Relaxed surfaces of Mg3Ga3N5 (R3m)

Miller indices refer to the conventional cell with roughly a = 3.3 Å, c = 41.6 Å. A slab's termination, or an adsorbate's site, needn't be the most stable one. Unless it was free, the lattice is the bulk crystal's, which may come from another functional.

A (11-20) slab (21 Ga, 21 Mg and 35 N atoms), relaxed in r2SCAN:
77
Lattice="5.7423 0 0 1.9141 13.6246 0 0 0 24.266" pbc="T T F"
Mg 5.591 8.24 6.787
N 1.893 8.047 6.923
N 5.75 10.424 7.103
N 5.754 5.522 7.186
Mg 5.944 12.484 7.248
Mg 1.672 0.956 7.284
N 1.876 2.939 7.334
Ga 1.742 6.194 7.326
Ga 1.789 9.937 7.338
N 1.91 13.481 7.328
Ga 5.956 3.662 7.564
N 4.854 8.03 8.626
Mg 2.912 8.07 8.724
Mg 4.767 0.942 8.791
Ga 2.861 3.531 8.835
N 2.881 5.616 8.795
Ga 4.801 6.071 8.757
Ga 4.845 10.042 8.767
N 2.913 10.413 8.814
Mg 2.885 12.536 8.832
N 4.788 13.501 8.772
N 4.744 3.034 8.909
N 1.945 8.025 10.423
Mg 5.734 8.055 10.402
Mg 1.899 0.955 10.466
N 1.906 3.056 10.515
Ga 5.741 3.548 10.532
N 5.741 5.594 10.47
Ga 1.921 6.044 10.478
Ga 1.93 10.017 10.493
N 5.76 10.467 10.466
Mg 5.762 12.591 10.474
N 1.922 13.548 10.504
Mg 4.793 0.944 12.133
N 4.768 3.036 12.133
Ga 2.866 3.543 12.133
N 2.887 5.591 12.133
Ga 4.807 6.057 12.133
Mg 2.88 8.042 12.133
N 4.823 8.036 12.133
Ga 4.813 10.028 12.133
N 2.895 10.477 12.133
Mg 2.879 12.599 12.133
N 4.793 13.557 12.133
Ga 5.741 3.548 13.734
Mg 1.899 0.955 13.8
N 1.906 3.056 13.751
N 5.741 5.594 13.796
Ga 1.921 6.044 13.788
N 1.945 8.025 13.843
Ga 1.93 10.017 13.773
N 5.76 10.467 13.8
Mg 5.762 12.591 13.792
N 1.922 13.548 13.762
Mg 5.734 8.055 13.864
N 4.744 3.034 15.357
Ga 2.861 3.531 15.431
Mg 2.885 12.536 15.434
Mg 4.767 0.942 15.475
N 2.881 5.616 15.471
Ga 4.801 6.071 15.509
Mg 2.912 8.07 15.542
Ga 4.845 10.042 15.499
N 2.913 10.413 15.452
N 4.788 13.501 15.494
N 4.854 8.03 15.64
Ga 5.956 3.662 16.701
N 1.876 2.939 16.932
Ga 1.742 6.194 16.94
Ga 1.789 9.937 16.928
N 1.91 13.481 16.938
Mg 1.672 0.956 16.982
Mg 5.944 12.484 17.018
N 5.754 5.522 17.08
N 5.75 10.424 17.163
N 1.893 8.047 17.343
Mg 5.591 8.24 17.479

A (10-14) slab (24 Ga, 24 Mg and 40 N atoms), relaxed in r2SCAN with the first 36 atoms held:
88
Lattice="6.6306 0 0 0 14.1522 0 0 0 25.071" pbc="T T F"
N 1.658 6.43 10.47
N 4.973 6.43 10.47
Ga 0 1.841 10.765
Ga 3.315 1.841 10.765
Ga 1.658 4.513 11.008
Ga 4.973 4.513 11.008
Mg 1.658 11.351 11.075
Mg 4.973 11.351 11.075
N 1.658 9.324 11.645
N 4.973 9.324 11.645
N 0 12.536 11.736
N 3.315 12.536 11.736
N 1.658 1.619 11.822
N 4.973 1.619 11.822
Mg 1.658 6.988 12.301
Mg 4.973 6.988 12.301
Mg 1.658 13.773 12.383
Mg 4.973 13.773 12.383
Ga 0 9.148 12.688
Ga 3.315 9.148 12.688
N 1.658 4.569 12.981
N 4.973 4.569 12.981
N 0 7.206 13.234
N 3.315 7.206 13.234
Ga 1.658 2.617 13.529
Ga 4.973 2.617 13.529
Ga 0 5.29 13.772
Ga 3.315 5.29 13.772
Mg 0 12.128 13.839
Mg 3.315 12.128 13.839
N 0 10.101 14.409
N 3.315 10.101 14.409
N 1.658 13.313 14.5
N 4.973 13.313 14.5
N 0 2.395 14.586
N 3.315 2.395 14.586
N 4.973 2.994 7.177
N 1.658 3.066 7.209
Ga 3.34 3.935 7.242
Ga 6.606 3.935 7.242
Ga 0.426 7.467 7.3
Ga 2.889 7.467 7.3
N 3.5 5.772 7.417
N 6.446 5.772 7.417
Ga 4.973 1.542 8.298
Ga 1.658 1.582 8.305
Mg 0.002 10.632 8.497
Mg 3.313 10.632 8.497
N 0.002 8.596 8.819
N 3.313 8.596 8.819
N 0.005 0.89 9.025
N 3.31 0.89 9.025
N 1.658 11.727 9.032
N 4.973 11.727 9.028
Mg 3.339 5.826 9.461
Mg 6.607 5.826 9.461
Mg 0.003 13.02 9.543
Mg 3.312 13.02 9.543
Ga 1.658 8.306 9.937
Ga 4.973 8.27 9.877
N 0 3.818 10.276
N 3.316 3.818 10.276
Mg 0 0.384 15.156
Mg 3.315 0.384 15.156
Mg 0 7.602 15.287
Mg 3.315 7.602 15.287
Ga 1.658 10.285 15.393
Ga 4.973 10.284 15.392
N 0 5.435 15.677
N 3.315 5.435 15.677
Ga 0 3.477 16.191
Ga 3.315 3.477 16.191
Ga 1.658 5.787 16.64
Ga 4.973 5.788 16.639
N 1.658 7.837 16.64
N 4.973 7.837 16.639
Mg 1.658 12.914 16.962
Mg 4.973 12.914 16.961
N 0 0.208 17.242
N 3.315 0.208 17.242
N 1.658 3.552 17.175
N 4.973 3.551 17.175
N 1.658 10.773 17.175
N 4.973 10.772 17.174
Mg 0 9.352 17.453
Mg 3.315 9.352 17.453
Mg 1.658 1.46 17.645
Mg 4.973 1.459 17.645
